Relaxed structures from a DFT study of these cases:
- the reaction In* + 3 F* → In vacancy + InF3(g) at a top In atom (originally bonded to 6 F) on InF3(01-12)
- the reaction In(hfac)* + 2 F* → In vacancy + InF2(hfac)(g) at a top In atom (originally bonded to 6 F) on InF3(01-12)
- the reaction In* + F* + Hhfac(g) → In(hfac)* + HF(g) at a top In atom (originally bonded to 6 F) on InF3(01-12)
- a top In atom (originally bonded to 6 F) carrying 1 hfac (the surface has 1 F fewer) on InF3(01-12)
- the etch reaction InF3(s) + Hhfac(g) → InF2(hfac)(g) + HF(g) of bulk InF3 (R-3c)
- the vacancy left by removing a top In atom (originally bonded to 6 F) and 3 F on InF3(01-12)
- the reaction In* + 3 F* + Hhfac(g) → In vacancy + InF2(hfac)(g) + HF(g) at a top In atom (originally bonded to 6 F) on InF3(01-12)

They can include metastable forms and reference structures, such as a clean host or a free molecule. Learned potentials proposed many of the starting structures, and made any amorphous part.

A slab (C5F77HIn24O2), relaxed in r2SCAN+rVV10 with the first 24 atoms held:
109
Lattice="11.4597 0 0 5.7299 10.2496 0 0 0 30" pbc="T T F"
F 4.925 1.24 6.003
F 10.655 1.24 6.003
F 7.801 6.435 6
F 13.531 6.436 6
F 10.554 8.828 6.565
F 16.284 8.828 6.565
F 7.689 9.105 6.56
F 13.419 9.105 6.56
F 5.389 3.709 6.727
F 11.118 3.709 6.727
F 2.524 3.971 6.723
F 8.254 3.971 6.723
In 0.406 0.037 7.272
In 6.136 0.037 7.272
F 1.966 1.437 7.312
F 7.696 1.437 7.312
In 3.796 2.465 7.317
In 9.526 2.465 7.317
In 6.662 5.218 7.319
In 12.392 5.218 7.319
F 4.825 6.239 7.313
F 10.555 6.239 7.314
In 9 7.645 7.278
In 14.73 7.645 7.277
F 4.724 0.99 8.479
F 10.469 1.001 8.486
F 7.556 6.724 8.461
F 13.276 6.727 8.458
F 9.618 8.384 9.125
F 15.358 8.364 9.13
F 6.771 9.573 9.128
F 12.489 9.582 9.127
F 3.727 3.342 9.197
F 9.45 3.338 9.199
F 6.609 4.32 9.192
F 12.353 4.296 9.182
F 5.854 6.795 10.548
F 11.579 6.762 10.527
F 2.995 0.883 10.58
F 8.74 0.871 10.623
F 8.774 5.935 10.625
F 14.53 5.912 10.59
F 5.969 1.767 10.684
F 11.678 1.755 10.744
In 4.102 2.554 11.099
In 9.817 2.573 11.113
In 6.93 5.116 11.104
In 12.688 5.098 11.084
In 9.805 7.661 11.078
In 15.514 7.654 11.104
In 6.945 10.23 11.104
In 12.666 10.238 11.106
F 13.647 8.458 11.482
F 5.092 4.298 11.593
F 10.831 4.314 11.577
F 8 8.525 11.61
F 10.853 9.373 11.597
F 16.605 9.35 11.58
F 2.326 3.439 11.674
F 8.039 3.466 11.664
F 4.293 1.776 13.034
F 13.05 5.842 12.995
F 7.225 5.895 13.019
F 4.385 6.855 13.005
F 10.115 6.952 13.003
F 1.451 0.613 13.084
F 7.096 0.651 13.079
F 9.913 1.894 13.088
F 6.365 3.443 13.749
F 12.056 3.387 13.717
F 14.887 9.21 13.714
F 9.206 9.233 14.274
F 12.07 8.595 14.73
F 3.476 3.985 14.753
In 13.055 4.846 14.829
F 6.114 8.716 14.783
In 4.909 2.473 14.893
In 10.526 2.645 14.935
In 7.169 5.008 14.893
In 15.752 7.707 14.904
In 13.463 10.149 14.911
F 9.045 4.088 14.966
In 10.236 7.593 14.966
In 7.552 10.232 15.012
F 11.305 5.873 15.237
F 5.555 6.179 15.485
F 14.184 6.443 15.51
F 8.399 6.61 15.454
F 6.076 0.932 15.646
F 11.63 1.043 15.606
F 3.213 1.453 15.593
F 8.902 1.479 15.597
F 11.956 3.628 16.196
F 6.088 3.698 16.193
F 14.658 8.975 16.202
O 8.107 9.294 16.835
O 10.431 7.844 17.06
F 5.482 7.87 17.649
C 7.728 8.595 17.805
C 9.784 7.309 17.997
F 5.816 9.982 18.012
F 9.951 4.97 18.098
C 6.273 8.767 18.285
F 11.774 6.089 18.461
C 8.515 7.649 18.459
C 10.46 6.089 18.655
H 8.107 7.121 19.308
F 6.149 8.545 19.597
F 10.224 6.029 19.974

A slab (C5F77HIn24O2), relaxed in r2SCAN+rVV10 with the first 24 atoms held:
109
Lattice="11.4597 0 0 5.7299 10.2496 0 0 0 30" pbc="T T F"
F 4.925 1.24 6.003
F 10.655 1.24 6.003
F 7.801 6.435 6
F 13.531 6.436 6
F 10.554 8.828 6.565
F 16.284 8.828 6.565
F 7.689 9.105 6.56
F 13.419 9.105 6.56
F 5.389 3.709 6.727
F 11.118 3.709 6.727
F 2.524 3.971 6.723
F 8.254 3.971 6.723
In 0.406 0.037 7.272
In 6.136 0.037 7.272
F 1.966 1.437 7.312
F 7.696 1.437 7.312
In 3.796 2.465 7.317
In 9.526 2.465 7.317
In 6.662 5.218 7.319
In 12.392 5.218 7.319
F 4.825 6.239 7.313
F 10.555 6.239 7.314
In 9 7.645 7.278
In 14.73 7.645 7.277
F 4.726 0.993 8.48
F 10.471 1.009 8.489
F 7.555 6.727 8.461
F 13.285 6.721 8.459
F 9.63 8.384 9.119
F 15.358 8.365 9.128
F 6.766 9.596 9.14
F 12.474 9.57 9.129
F 3.715 3.333 9.202
F 9.43 3.339 9.194
F 6.606 4.317 9.192
F 12.361 4.29 9.18
F 11.577 6.748 10.498
F 5.842 6.77 10.536
F 3.002 0.863 10.601
F 8.722 0.851 10.602
F 8.767 5.91 10.613
F 14.515 5.899 10.605
F 5.951 1.743 10.702
F 11.676 1.74 10.765
In 4.089 2.548 11.104
In 9.803 2.55 11.091
In 6.925 5.103 11.112
In 12.671 5.086 11.093
In 9.801 7.633 11.06
In 15.511 7.641 11.094
In 6.949 10.219 11.138
In 12.655 10.217 11.11
F 10.806 4.302 11.53
F 13.643 8.439 11.476
F 7.978 8.471 11.545
F 5.084 4.288 11.59
F 10.857 9.326 11.629
F 16.604 9.329 11.587
F 2.319 3.44 11.698
F 8.029 3.447 11.667
F 4.286 1.786 13.048
F 7.235 5.899 13.027
F 13.008 5.864 13.007
F 4.396 6.815 12.989
F 10.178 6.84 12.958
F 1.481 0.594 13.111
F 7.109 0.638 13.077
F 9.893 1.86 13.061
F 11.979 3.484 13.686
F 14.889 9.192 13.69
F 6.334 3.486 13.755
F 9.061 9.094 14.041
F 12.091 8.587 14.694
F 6.161 8.661 14.698
F 3.387 3.907 14.846
In 13.012 4.877 14.843
In 4.907 2.477 14.901
In 10.514 2.616 14.896
F 9.046 4.08 14.937
In 7.178 5.025 14.91
In 10.237 7.602 14.866
In 4.324 7.7 14.864
In 13.485 10.133 14.91
In 7.598 10.142 15.049
F 11.36 6.006 15.438
F 11.651 1.032 15.48
F 14.216 6.434 15.477
F 8.456 6.591 15.473
F 6.105 0.948 15.615
F 3.303 1.316 15.634
F 8.904 1.467 15.604
F 5.586 6.212 15.556
F 11.908 3.629 16.174
F 6.086 3.706 16.199
F 14.717 8.957 16.181
O 9.771 8.83 16.53
O 7.246 9.708 17.13
C 10.023 9.074 17.743
F 11.743 7.469 17.797
F 12.341 9.551 17.754
C 11.425 8.692 18.239
C 7.785 9.857 18.247
C 9.119 9.643 18.621
F 11.325 0.22 18.949
C 1.098 0.021 19.389
F 11.523 8.702 19.568
H 9.407 9.825 19.645
F 1.537 1.153 19.966
F 6.794 9.319 20.338

A slab (C5F77HIn24O2), relaxed in r2SCAN+rVV10 with the first 24 atoms held:
109
Lattice="11.4597 0 0 5.7299 10.2496 0 0 0 30" pbc="T T F"
F 4.925 1.24 6.003
F 10.655 1.24 6.003
F 7.801 6.435 6
F 13.531 6.436 6
F 10.554 8.828 6.565
F 16.284 8.828 6.565
F 7.689 9.105 6.56
F 13.419 9.105 6.56
F 5.389 3.709 6.727
F 11.118 3.709 6.727
F 2.524 3.971 6.723
F 8.254 3.971 6.723
In 0.406 0.037 7.272
In 6.136 0.037 7.272
F 1.966 1.437 7.312
F 7.696 1.437 7.312
In 3.796 2.465 7.317
In 9.526 2.465 7.317
In 6.662 5.218 7.319
In 12.392 5.218 7.319
F 4.825 6.239 7.313
F 10.555 6.239 7.314
In 9 7.645 7.278
In 14.73 7.645 7.277
F 4.737 1.002 8.483
F 10.457 0.994 8.484
F 7.552 6.724 8.462
F 13.282 6.718 8.46
F 15.351 8.332 9.149
F 9.625 8.384 9.12
F 6.779 9.578 9.118
F 12.49 9.574 9.126
F 9.445 3.349 9.191
F 3.727 3.353 9.194
F 6.608 4.314 9.192
F 12.356 4.303 9.186
F 11.579 6.778 10.515
F 3.004 0.891 10.565
F 8.72 0.89 10.605
F 8.78 5.923 10.61
F 14.526 5.932 10.632
F 5.859 6.791 10.589
F 5.959 1.767 10.706
F 11.696 1.782 10.695
In 4.092 2.568 11.098
In 9.829 2.569 11.092
In 6.942 5.105 11.099
In 12.679 5.116 11.088
In 9.796 7.654 11.075
In 6.945 10.248 11.091
In 12.663 10.238 11.099
In 15.527 7.665 11.152
F 7.97 8.507 11.536
F 13.666 8.488 11.543
F 16.577 9.41 11.524
F 5.101 4.299 11.603
F 10.826 4.316 11.561
F 10.861 9.352 11.593
F 2.33 3.471 11.688
F 8.054 3.456 11.676
F 1.488 0.732 13.027
F 4.265 1.799 13.039
F 7.282 5.854 13.025
F 12.98 5.901 13.002
F 10.147 6.854 12.978
F 7.083 0.625 13.088
F 9.98 1.851 13.055
F 4.363 6.909 13.071
F 12.055 3.485 13.718
F 6.34 3.396 13.75
F 14.974 9.296 13.789
F 9.196 9.18 13.875
F 6.248 8.663 14.174
In 13.027 4.955 14.85
F 11.928 8.703 14.846
In 4.864 2.463 14.908
In 10.603 2.573 14.899
F 3.37 3.914 14.912
F 9.086 4.01 14.903
In 7.209 4.929 14.871
In 10.141 7.648 14.882
In 7.595 10.082 14.86
In 13.461 10.162 14.92
In 4.447 7.82 14.98
F 11.369 6.104 15.426
F 14.282 6.49 15.43
F 5.683 6.207 15.477
F 8.496 6.485 15.504
F 11.763 0.976 15.576
F 3.241 1.282 15.555
F 8.993 1.44 15.609
F 6.122 1.002 15.682
F 6.062 3.703 16.191
F 11.899 3.685 16.179
F 14.562 8.976 16.23
O 8.793 8.938 16.362
O 5.93 8.627 16.654
F 10.892 7.793 17.455
C 8.689 8.589 17.597
C 6.295 8.108 17.714
F 4.179 7.019 17.814
C 7.574 8.242 18.308
C 10.059 8.499 18.269
F 10.587 9.714 18.418
C 5.321 7.178 18.474
F 5.878 5.974 18.659
H 7.708 7.887 19.32
F 10.043 7.892 19.45
F 5.048 7.698 19.682
